Relaxed surfaces of Ti2Pd9Sb (P4/mmm)

Miller indices refer to the conventional cell with roughly a = 4.0 Å, c = 11.9 Å. A slab's termination, or an adsorbate's site, needn't be the most stable one. Unless it was free, the lattice is the bulk crystal's, which may come from another functional.

A (001) slab (9 Pd, 1 Sb and 2 Ti atoms), relaxed in r2SCAN with the first 4 atoms held:
12
Lattice="3.933 0 0 0 3.933 0 0 0 24.4339" pbc="T T F"
Ti 0 0 11.336
Pd 1.966 1.966 11.35
Pd 1.966 0 13.268
Pd 0 1.966 13.268
Sb 0 0 7.318
Pd 1.966 1.966 7.438
Pd 1.966 0 9.454
Pd 0 1.966 9.454
Pd 1.966 1.966 15.19
Ti 0 0 15.296
Pd 1.966 0 17.041
Pd 0 1.966 17.041

A (001) slab with H added as an adsorbate (1 H, 18 Pd, 2 Sb and 4 Ti atoms), relaxed in r2SCAN with the first 16 atoms held:
25
Lattice="3.933 3.933 0 -3.933 3.933 0 0 0 24.4339" pbc="T T F"
Sb 0 0 6.068
Sb 0 3.933 6.068
Pd -1.966 1.966 6.188
Pd 1.966 1.966 6.188
Pd 0 1.966 8.204
Pd -1.966 3.933 8.204
Pd 1.966 3.933 8.204
Pd 0 5.899 8.204
Ti 0 0 10.086
Pd -1.966 1.966 10.1
Pd 1.966 1.966 10.1
Ti 0 3.933 10.086
Pd 0 1.966 12.018
Pd -1.966 3.933 12.018
Pd 1.966 3.933 12.018
Pd 0 5.899 12.018
Pd -1.966 1.966 13.911
Pd 1.966 1.966 13.948
Ti 0 0 14.009
Ti 0 3.933 14.009
Pd -0.007 1.966 15.788
Pd -1.966 3.926 15.788
Pd 1.966 3.94 15.788
Pd 0.007 5.899 15.788
H -1.966 1.966 16.22

A (001) slab with H added as an adsorbate (1 H, 18 Pd, 2 Sb and 4 Ti atoms), relaxed in r2SCAN with the first 16 atoms held:
25
Lattice="3.933 3.933 0 -3.933 3.933 0 0 0 24.4339" pbc="T T F"
Sb 0 0 6.068
Sb 0 3.933 6.068
Pd -1.966 1.966 6.188
Pd 1.966 1.966 6.188
Pd 0 1.966 8.204
Pd -1.966 3.933 8.204
Pd 1.966 3.933 8.204
Pd 0 5.899 8.204
Ti 0 0 10.086
Pd -1.966 1.966 10.1
Pd 1.966 1.966 10.1
Ti 0 3.933 10.086
Pd 0 1.966 12.018
Pd -1.966 3.933 12.018
Pd 1.966 3.933 12.018
Pd 0 5.899 12.018
Pd -1.966 1.966 13.943
Pd 1.966 1.966 13.943
Ti 0 0 14.028
Ti 0 3.933 14.02
Pd 0 1.972 15.815
Pd -1.961 3.933 15.815
Pd 1.961 3.933 15.815
Pd 0 5.894 15.815
H 0 0 16.11

A (001) slab with H added as an adsorbate (1 H, 18 Pd, 2 Sb and 4 Ti atoms), relaxed in r2SCAN with the first 16 atoms held:
25
Lattice="3.933 3.933 0 -3.933 3.933 0 0 0 24.4339" pbc="T T F"
Pd 0 1.966 6.143
Pd -1.966 3.933 6.143
Pd 1.966 3.933 6.143
Pd 0 5.899 6.143
Ti 0 0 7.888
Ti 0 3.933 7.888
Pd -1.966 1.966 7.994
Pd 1.966 1.966 7.994
Pd 0 1.966 9.916
Pd -1.966 3.933 9.916
Pd 1.966 3.933 9.916
Pd 0 5.899 9.916
Ti 0 0 11.848
Pd -1.966 1.966 11.834
Pd 1.966 1.966 11.834
Ti 0 3.933 11.848
Pd 0.008 1.966 13.737
Pd -1.966 3.941 13.737
Pd 1.966 3.925 13.737
Pd -0.008 5.899 13.737
Pd -1.966 1.966 15.69
Sb 0 0 15.852
Pd 1.966 1.966 15.9
Sb 0 3.933 15.852
H 1.966 1.966 17.474
